Relaxed structures from a DFT study of these cases:
- B in place of one Si atom in the top plane of the Si/Ti-terminated Ti5Si3(0001) surface
- B in place of one Si atom 2.6 Å below the Si/Ti-terminated Ti5Si3(0001) surface
- B in place of one Si atom 5.1 Å below the Si/Ti-terminated Ti5Si3(0001) surface

They can include metastable forms, forms that only their symmetry keeps from distorting, and reference structures, such as a clean host or a free molecule. Many lattices were held, and may come from another functional. Learned potentials proposed many of the starting structures, and made any amorphous part.

A slab (1 B, 17 Si and 28 Ti atoms), relaxed in rev-vdW-DF2 with the first 16 atoms held:
46
Lattice="7.4436 0 0 -3.7218 6.4463 0 0 0 26.3" pbc="T T F"
Si 2.915 0 5.5
Ti 5.585 0 5.5
Ti 0.929 1.609 5.5
Si -1.458 2.524 5.5
Si 2.264 3.922 5.5
Ti -2.793 4.837 5.5
Ti 3.722 2.149 6.776
Ti 0 4.298 6.776
Ti 1.858 0 8.052
Si 4.529 0 8.052
Ti -0.929 1.609 8.052
Si 1.458 2.524 8.052
Si -2.264 3.922 8.052
Ti 2.793 4.837 8.052
Ti 3.722 2.149 9.328
Ti 0 4.298 9.328
Si 2.925 -0.001 10.61
Ti 0.924 1.596 10.598
Si -1.46 2.529 10.593
Si 2.26 3.913 10.61
Ti -2.798 4.846 10.618
Ti 1.878 6.444 10.598
Ti 3.73 2.152 11.878
Ti -0.007 4.292 11.878
Ti -0.919 1.591 13.12
Si 1.462 2.526 13.136
Si 0.803 6.443 13.136
Si -2.255 3.906 13.185
Ti 2.798 4.838 13.163
Ti -1.867 6.442 13.163
Ti 3.704 2.133 14.452
Ti 0.022 4.305 14.452
Ti 0.927 1.562 15.64
Si -1.46 2.528 15.616
Ti 1.905 6.425 15.64
Ti -2.812 4.869 15.714
Si 2.978 0.003 15.785
Si 2.23 3.869 15.786
Ti 3.917 2.27 17.192
Ti -0.203 4.189 17.192
Ti -0.8 1.385 17.943
B -2.441 4.228 17.891
Ti 2.873 4.811 18.142
Ti -1.881 6.364 18.142
Si 1.511 2.489 18.177
Si 0.811 6.382 18.177

A slab (1 B, 17 Si and 28 Ti atoms), relaxed in rev-vdW-DF2 with the first 16 atoms held:
46
Lattice="7.4436 0 0 -3.7218 6.4463 0 0 0 26.3" pbc="T T F"
Si 2.915 0 5.5
Ti 5.585 0 5.5
Ti 0.929 1.609 5.5
Si -1.458 2.524 5.5
Si 2.264 3.922 5.5
Ti -2.793 4.837 5.5
Ti 3.722 2.149 6.776
Ti 0 4.298 6.776
Ti 1.858 0 8.052
Si 4.529 0 8.052
Ti -0.929 1.609 8.052
Si 1.458 2.524 8.052
Si -2.264 3.922 8.052
Ti 2.793 4.837 8.052
Ti 3.722 2.149 9.328
Ti 0 4.298 9.328
Si 2.931 0 10.623
Ti 5.607 0 10.579
Ti 0.925 1.594 10.605
Si -1.459 2.531 10.593
Si 2.262 3.916 10.593
Ti -2.796 4.852 10.605
Ti 3.722 2.165 11.878
Ti 0 4.281 11.878
Si 4.552 0 13.069
Ti -0.905 1.59 13.137
Ti 2.816 4.856 13.137
Ti 1.898 0 13.234
Si 1.462 2.545 13.176
Si 5.184 3.901 13.176
Ti 3.702 2.042 14.438
Ti -0.02 4.405 14.438
B 2.822 0 15.656
Ti 5.462 0 15.689
Ti 0.983 1.53 15.658
Si -1.447 2.543 15.651
Si 2.275 3.903 15.651
Ti -2.739 4.916 15.659
Ti 3.739 2.074 17.091
Ti 0.017 4.372 17.091
Ti 1.979 0 17.912
Ti -0.91 1.629 18.035
Ti 2.812 4.817 18.036
Si 1.461 2.5 18.193
Si -2.261 3.946 18.193
Si 4.633 0 18.34

A slab (1 B, 17 Si and 28 Ti atoms), relaxed in rev-vdW-DF2 with the first 16 atoms held:
46
Lattice="7.4436 0 0 -3.7218 6.4463 0 0 0 26.3" pbc="T T F"
Si 2.915 0 5.5
Ti 5.585 0 5.5
Ti 0.929 1.609 5.5
Si -1.458 2.524 5.5
Si 2.264 3.922 5.5
Ti -2.793 4.837 5.5
Ti 3.722 2.149 6.776
Ti 0 4.298 6.776
Ti 1.858 0 8.052
Si 4.529 0 8.052
Ti -0.929 1.609 8.052
Si 1.458 2.524 8.052
Si -2.264 3.922 8.052
Ti 2.793 4.837 8.052
Ti 3.722 2.149 9.328
Ti 0 4.298 9.328
Si -1.447 2.506 10.541
Si 2.931 0.007 10.611
Ti 0.922 1.581 10.591
Si 2.25 3.912 10.611
Ti 1.891 6.439 10.591
Ti -2.777 4.811 10.669
Ti 3.784 2.209 11.877
Ti -0.084 4.274 11.878
Ti -0.99 1.715 13.14
Si 1.464 2.514 13.135
B -2.307 3.996 13.11
Ti 2.886 4.825 13.121
Ti -1.9 6.36 13.121
Si 0.812 6.435 13.135
Ti 3.805 2.23 14.361
Ti -0.112 4.266 14.361
Si 2.951 0.018 15.61
Si 2.231 3.9 15.61
Ti -2.79 4.833 15.554
Ti 5.62 0.002 15.66
Ti 0.91 1.58 15.66
Si -1.467 2.541 15.744
Ti 3.689 2.138 17.097
Ti 0.025 4.32 17.097
Ti 1.873 0.004 18.006
Ti 2.781 4.826 18.006
Ti -0.951 1.646 18.086
Si -2.285 3.957 18.168
Si 4.569 0.009 18.255
Si 1.429 2.493 18.254
